Relaxed surfaces of SiBeO3 (R-3c)

Miller indices refer to the conventional cell with roughly a = 4.4 Å, c = 12.7 Å. A slab's termination, or an adsorbate's site, needn't be the most stable one. Unless it was free, the lattice is the bulk crystal's, which may come from another functional.

A (11-26) slab (14 Be, 42 O and 14 Si atoms), relaxed in r2SCAN with the first 28 atoms held:
70
Lattice="6.656 0 0 -3.0187 7.153 0 0 0 24.4263" pbc="T T F"
O 3.648 2.944 10.379
O 4.555 0.587 10.454
O 2.592 5.238 10.454
Si 0.928 4.605 10.684
Si 4.256 4.605 10.684
O 0.32 1.47 10.914
O -0.736 3.972 10.914
O -1.792 6.266 10.989
Be -0.736 2.498 11.448
Be 2.592 2.498 11.448
O 0.629 5.883 11.908
O 2.592 1.025 11.983
O 1.536 3.526 11.983
Si 0.928 0.392 12.213
Si 4.256 0.392 12.213
O 3.957 4.41 12.443
O 2.901 6.911 12.443
O 4.864 2.053 12.518
Be -0.427 5.438 12.978
Be 2.901 5.438 12.978
O 0.629 1.67 13.438
O -0.427 3.964 13.513
O -1.482 6.466 13.513
Si 1.237 3.331 13.743
Si 4.565 3.331 13.743
O 3.957 0.196 13.972
O 2.901 2.698 13.972
O 1.846 4.992 14.048
O -2.276 6.416 6.64
Be 1.792 0.379 6.93
O 0.219 6.954 7.143
O -0.323 4.228 7.207
O 1.201 1.794 7.486
O 2.164 5.069 7.567
Si 0.515 5.485 7.686
O 3.588 2.705 7.85
Be 2.068 3.142 7.884
Si 3.62 5.849 7.883
Be -1.486 3.525 7.972
O 5.593 2.217 8.86
O 4.487 4.829 8.896
O 3.5 7.151 8.911
Si 0.597 1.7 9.083
Si 3.935 1.784 9.214
O 2.373 0.978 9.43
O 1.238 3.292 9.406
O 0.354 5.66 9.392
Be -0.63 6.714 9.99
Be 2.714 6.781 10.187
Be 2.779 1.155 14.239
Be 6.123 1.222 14.436
O 5.139 2.276 15.034
O 4.255 4.644 15.021
O 3.12 6.958 14.996
Si 1.558 6.152 15.212
Si -1.76 6.237 15.344
O 1.993 0.785 15.515
O 1.006 3.108 15.531
O -0.1 5.719 15.567
Si 1.873 2.087 16.543
Be 0.324 4.411 16.454
Be 3.425 4.794 16.543
O 1.905 5.232 16.577
Si 4.978 2.452 16.74
O 3.329 2.867 16.859
O -2.364 6.142 16.94
O -0.84 3.708 17.219
O 5.274 0.982 17.283
Be 0.064 0.404 17.496
O 1.113 1.521 17.786

A (11-26) slab (14 Be, 42 O and 14 Si atoms), relaxed in r2SCAN with the first 28 atoms held:
70
Lattice="6.656 0 0 -3.0187 7.153 0 0 0 25.0362" pbc="T T F"
O 2.283 1.032 10.454
O 1.227 3.327 10.529
O 0.32 5.684 10.454
Be -0.736 6.712 10.989
Be 2.592 6.712 10.989
O 3.648 2.944 11.448
O 4.555 0.587 11.523
O 2.592 5.238 11.523
Si 0.928 4.605 11.753
Si 4.256 4.605 11.753
O 0.32 1.47 11.983
O -0.736 3.972 11.983
O -1.792 6.266 12.058
Be -0.736 2.498 12.518
Be 2.592 2.498 12.518
O 0.629 5.883 12.978
O 2.592 1.025 13.053
O 1.536 3.526 13.053
Si 0.928 0.392 13.283
Si 4.256 0.392 13.283
O 3.957 4.41 13.513
O 2.901 6.911 13.513
O 4.864 2.053 13.588
Be -0.427 5.438 14.048
Be 2.901 5.438 14.048
O 0.629 1.67 14.507
O -0.427 3.964 14.582
O -1.482 6.466 14.582
O 2.684 1.05 6.607
O 5.204 2.053 7.041
Be 1.663 0.145 7.233
O -2.911 7.003 7.341
Be -0.225 1.387 7.591
Si 3.809 1.559 7.603
O -0.99 6.265 8.315
O 0.219 4.231 8.4
O 0.895 1.909 8.562
O 2.328 5.296 8.649
O 4.124 0.336 8.778
O 3.322 2.628 8.805
Si 0.644 5.792 8.801
Si 3.898 6.018 8.761
Be 1.583 3.394 8.872
Be -1.043 3.742 9.258
O 5.543 2.3 9.941
O 4.547 4.793 9.882
O -0.003 0.022 9.956
Si 0.622 1.692 10.239
Si 3.894 1.745 10.255
Si 1.283 3.247 14.821
Si 4.589 3.336 14.751
O 2.967 2.707 15.061
O 1.78 4.963 15.157
O 4.04 0.162 15.256
O 4.252 4.669 16.007
Be 3.545 1.49 16.054
Be -0.049 1.593 16.062
O 5.025 2.376 16.211
Si -1.817 6.207 16.182
Si 1.165 6.02 16.35
O 0.94 2.893 16.5
O 0.211 0.178 16.65
O -0.386 5.794 16.794
Be 4.443 3.58 17.112
O 2.742 1.263 17.369
O 1.922 5.863 17.725
Si 1.996 2.6 17.814
O 3.314 3.649 18.085
Be 2.084 4.618 18.568
O 1.178 3.375 18.964

A (01-12) slab (8 Be, 24 O and 8 Si atoms), relaxed in r2SCAN:
40
Lattice="4.4825 0 0 0 4.9204 0 0 0 26.9265" pbc="T T F"
O 1.712 0.479 6.975
O 0.428 3.032 7.269
Be 2.652 1.236 7.797
Si 0.794 4.448 7.814
O 3.959 0.459 8.377
Be 4.368 2.251 8.437
O 2.809 2.568 8.569
O 1.278 4.353 9.493
O 0.704 1.935 9.757
Si 2.174 2.857 10.113
Si 4.391 0.44 10.239
O 3.59 3.836 10.635
O 2.956 1.328 10.701
Be 4.405 3.013 11.724
O 0.619 0.611 11.833
O 1.496 3.102 11.786
Be 2.179 0.694 11.884
O 3.637 2.372 12.961
O 2.965 4.837 12.975
Si 2.172 3.314 13.433
Si 4.413 0.82 13.494
O 1.396 1.762 13.965
O 0.724 4.217 13.951
Be 4.42 3.44 15.043
O 3.738 1.031 15.141
O 2.86 3.523 15.093
Be 2.164 1.12 15.203
O 0.715 2.805 16.225
O 1.349 0.297 16.291
Si 2.15 3.694 16.687
Si 4.415 1.277 16.814
O 2.945 2.199 17.169
O 3.52 4.701 17.434
O 0.568 1.566 18.357
Be 2.127 1.882 18.49
O 1.718 3.675 18.55
Be 0.411 2.897 19.129
Si 3.035 4.606 19.113
O 2.67 1.102 19.657
O 3.953 3.655 19.952

A (01-15) slab (20 Be, 60 O and 20 Si atoms), relaxed in r2SCAN with the first 36 atoms held:
100
Lattice="8.0247 0 0 -2.5039 8.6082 0 0 0 24.2615" pbc="T T F"
O 3.463 2.525 10.339
O 2.211 6.829 10.339
Si 4.782 3.725 10.55
Si 3.53 8.029 10.55
O 7.353 0.621 10.76
O 6.101 4.925 10.76
O 2.964 0.16 11.077
Be 2.15 2.959 11.077
O 1.712 4.465 11.077
Be 0.898 7.264 11.077
O 5.786 2.499 11.393
O 4.534 6.803 11.393
Si -0.482 2.194 11.604
Si -1.734 6.498 11.604
O 1.274 1.889 11.814
O 0.022 6.193 11.814
Be 4.91 1.428 12.131
O 4.096 4.227 12.131
Be 3.658 5.732 12.131
O 2.844 8.531 12.131
O -0.293 3.767 12.448
O -1.544 8.071 12.448
Si 2.278 0.663 12.658
Si 1.026 4.967 12.658
O 3.597 1.862 12.868
O 2.345 6.167 12.868
O 7.233 1.402 13.185
Be 6.419 4.201 13.185
O 5.981 5.706 13.185
Be 5.167 8.505 13.185
O 2.03 3.741 13.502
O 0.778 8.045 13.502
Si 3.787 3.436 13.712
Si 2.535 7.74 13.712
O 5.543 3.13 13.922
O 4.291 7.434 13.922
O 3.164 8.128 6.795
O 4.335 3.798 6.87
O 1.346 1.971 6.994
O -0.741 3.728 7.292
Be 1.972 7.293 7.404
O -1.956 8.023 7.409
Be 1.693 0.545 7.545
Be 3.052 2.942 7.488
Si 5.713 4.06 7.623
Si 4.481 8.426 7.642
O 0.351 7.588 7.727
O 6.988 1.4 8.047
O 3.792 1.604 8.041
O 5.812 5.676 8.022
O 2.557 6.006 8.007
Si 0.366 2.758 8.108
O 1.798 3.699 8.506
Si -0.881 6.708 8.46
Be 5.418 1.668 8.571
Be 4.099 5.997 8.594
O 5.509 3.217 9.048
O 4.266 7.543 9.042
O 1.705 0.933 9.19
O 0.178 5.522 9.191
Si 2.021 5.212 9.41
Si 3.35 1.063 9.583
O 5.002 0.576 9.693
O 3.772 4.896 9.685
O -0.113 2.975 9.941
O -1.383 7.277 9.999
Be 0.717 0.184 10.125
Be -0.562 4.465 10.1
Be 1.107 2.641 14.153
Be -0.133 6.919 14.156
O 1.566 1.14 14.256
O 0.291 5.419 14.334
O 5.288 0.66 14.577
O 4.01 4.965 14.564
Si 6.434 1.962 14.673
Si 5.299 6.166 14.858
O -0.135 2.743 15.07
O -1.323 7.426 15.066
O 3.468 2.606 15.214
O 2.15 6.946 15.22
Be 4.408 1.387 15.719
Be 3.089 5.684 15.651
Si 1.44 0.384 15.788
O 6.304 5.012 15.756
Si -0.015 4.972 16.14
O 3.102 0.222 16.234
O 5.782 2.165 16.219
O 1.953 4.605 16.239
O 4.418 6.563 16.252
O -0.057 0.485 16.535
Si 2.844 3.284 16.62
Si 1.503 7.499 16.644
Be 0.115 2.411 16.724
O 1.684 2.103 16.849
Be 5.702 3.686 16.801
Be 4.224 7.965 16.842
O 0.376 6.377 16.977
O -0.418 3.786 17.264
O 4.169 3.684 17.41
O 2.758 8.068 17.444
